Relaxed structures: Cc Cu2GeSe3(010) on Fm-3m HgF2(110)

1 cell of Cu2GeSe3(010) on 2 of HgF2(110), with [001] along [1-1-2]; the film is strained by +0.5% and −0.4% in the plane and −0.1% along its normal. The learned potential PET-MAD placed the film on the substrate, for up to three pairs of terminations. DFT then relaxed up to 6 Å on each side of the interface, with the rest of the substrate held and the rest of the film rigid, and the same atoms of each slab alone.

The interface (16 Cu, 48 F, 8 Ge, 24 Hg and 24 Se atoms), relaxed in r2SCAN+rVV10:
120
Lattice="3.9174 5.54 0 -3.9174 5.54 0 0 0 60.48" pbc="T T F"
F 0.389 1.44 7.397
F -0.393 4.096 7.405
F 0.389 6.98 7.397
F -0.393 9.636 7.405
Hg -1.959 8.306 7.517
Hg 1.958 8.306 7.517
F -2.151 4.19 9.53
F 1.766 4.19 9.53
Hg -0.005 5.534 9.451
Hg 3.913 5.534 9.451
F -1.769 6.873 9.524
F 2.148 6.872 9.524
F 0.07 1.396 11.481
Hg -1.957 2.77 11.485
F -0.071 4.145 11.483
F 0.07 6.936 11.481
Hg -1.957 8.31 11.485
F -0.071 9.685 11.483
Hg 0 0 13.435
F -1.959 4.155 13.435
F 1.959 4.155 13.435
Hg 0 5.54 13.435
F -1.959 6.925 13.435
F 1.959 6.925 13.435
F 0 1.385 15.393
Hg -1.959 2.77 15.393
Hg 1.959 2.77 15.393
F 0 4.155 15.393
F 0 6.925 15.393
F 0 9.695 15.393
Hg 0 0 17.352
F -1.959 4.155 17.352
F 1.959 4.155 17.352
Hg 0 5.54 17.352
F -1.959 6.925 17.352
F 1.959 6.925 17.352
F 0 1.385 19.311
Hg -1.959 2.77 19.311
Hg 1.959 2.77 19.311
F 0 4.155 19.311
F 0 6.925 19.311
F 0 9.695 19.311
Hg 0 0 21.27
F -1.959 4.155 21.27
F 1.959 4.155 21.27
Hg 0 5.54 21.27
F -1.959 6.925 21.27
F 1.959 6.925 21.27
F 0 1.385 23.228
Hg -1.959 2.77 23.228
Hg 1.959 2.77 23.228
F 0 4.155 23.228
F 0 6.925 23.228
F 0 9.695 23.228
Hg -0.006 5.524 25.144
F 1.959 6.858 25.063
Hg 0.007 11.064 25.147
F -1.96 6.925 25.201
F -1.959 4.174 25.255
F 1.961 4.111 25.486
Hg 1.961 8.212 26.999
F -0.193 1.198 27.118
F 0.185 6.748 27.111
Hg -1.958 8.225 27.209
F -0.112 4.041 27.509
F 0.119 9.577 27.525
F -1.966 6.725 28.746
Hg 0.074 5.459 29.16
Hg 3.847 5.451 29.178
F 1.973 7.387 29.263
F 1.959 3.863 29.578
F -1.951 4.053 30.213
Ge 1.96 8.001 31.07
Cu -1.959 8.129 31.126
Se 0.068 1.15 31.375
Se -0.066 6.695 31.351
Se -1.951 3.797 33.178
Se 1.944 3.914 33.153
Cu -0.052 5.204 33.233
Cu 0.042 10.718 33.256
Se -0.038 1.131 35.14
Ge -1.863 8.049 35.077
Cu 1.879 8.035 35.129
Se -0.003 6.576 35.171
Se -1.966 3.794 37.133
Se 1.924 3.904 37.131
Cu -0.092 5.271 37.143
Ge 0.095 10.798 37.158
Cu -1.957 8 39.046
Se 0.004 1.106 39.074
Se 0.008 6.645 39.086
Cu 1.961 8.002 39.115
Se 1.952 3.793 41.029
Se -1.996 3.907 41.029
Ge 0.096 5.257 41.002
Cu -0.093 10.813 41.019
Se -0.007 1.024 43.02
Se -0.035 6.674 43.018
Cu -2.051 8.041 43.03
Ge 2.054 8.028 43.045
Cu 0.001 5.23 44.933
Se -1.954 3.876 44.962
Se 1.966 3.874 44.973
Cu 0.002 10.772 45.002
Se -0.037 1.137 46.917
Se -0.006 6.563 46.916
Ge -1.862 8.027 46.889
Cu 1.866 8.043 46.906
Se -1.976 3.799 48.903
Se 1.936 3.895 48.918
Cu -0.09 5.262 48.917
Ge 0.095 10.823 48.941
Se -0.014 1.133 50.839
Se 0.031 6.653 50.872
Cu -1.937 8.041 50.907
Cu 1.95 8.138 50.981
Cu 0.016 10.282 52.19
Ge -0.008 4.808 52.301
Se 1.934 3.746 52.979
Se -1.935 3.788 53.073

The strained slab of Cc Cu2GeSe3(010) alone (16 Cu, 8 Ge and 24 Se atoms), relaxed in r2SCAN+rVV10:
48
Lattice="3.9174 5.54 0 -3.9174 5.54 0 0 0 35.84" pbc="T T F"
Se 0.002 6.54 6.879
Se -0.025 0.949 6.991
Cu -1.955 7.495 7.738
Ge 1.939 7.548 7.673
Cu 0.013 5.345 8.952
Cu 0.012 10.768 9.042
Se -1.919 3.876 9.08
Se 1.942 3.875 9.113
Se -0.019 1.109 11.027
Se -0.012 6.548 11.04
Ge -1.857 8.031 11.016
Cu 1.879 8.016 11.026
Se -1.967 3.779 13.033
Se 1.923 3.889 13.031
Cu -0.093 5.256 13.043
Ge 0.094 10.783 13.058
Cu -1.959 7.985 14.946
Se 0.003 1.091 14.974
Se 0.006 6.63 14.986
Cu 1.96 7.987 15.015
Se 1.951 3.778 16.929
Se -1.997 3.892 16.929
Ge 0.095 5.242 16.902
Cu -0.094 10.798 16.919
Se -0.008 1.009 18.92
Se -0.036 6.659 18.918
Cu -2.052 8.026 18.93
Ge 2.053 8.013 18.945
Cu 0 5.215 20.833
Se -1.955 3.861 20.861
Se 1.965 3.86 20.873
Cu 0.001 10.757 20.902
Se -0.038 1.122 22.817
Se -0.007 6.548 22.816
Ge -1.864 8.012 22.789
Cu 1.865 8.028 22.806
Se -1.977 3.784 24.803
Se 1.935 3.88 24.818
Cu -0.091 5.247 24.817
Ge 0.094 10.808 24.841
Se -0.015 1.118 26.739
Se 0.03 6.638 26.772
Cu -1.938 8.026 26.807
Cu 1.949 8.123 26.881
Cu 0.014 10.267 28.09
Ge -0.009 4.793 28.201
Se 1.933 3.731 28.879
Se -1.936 3.773 28.973
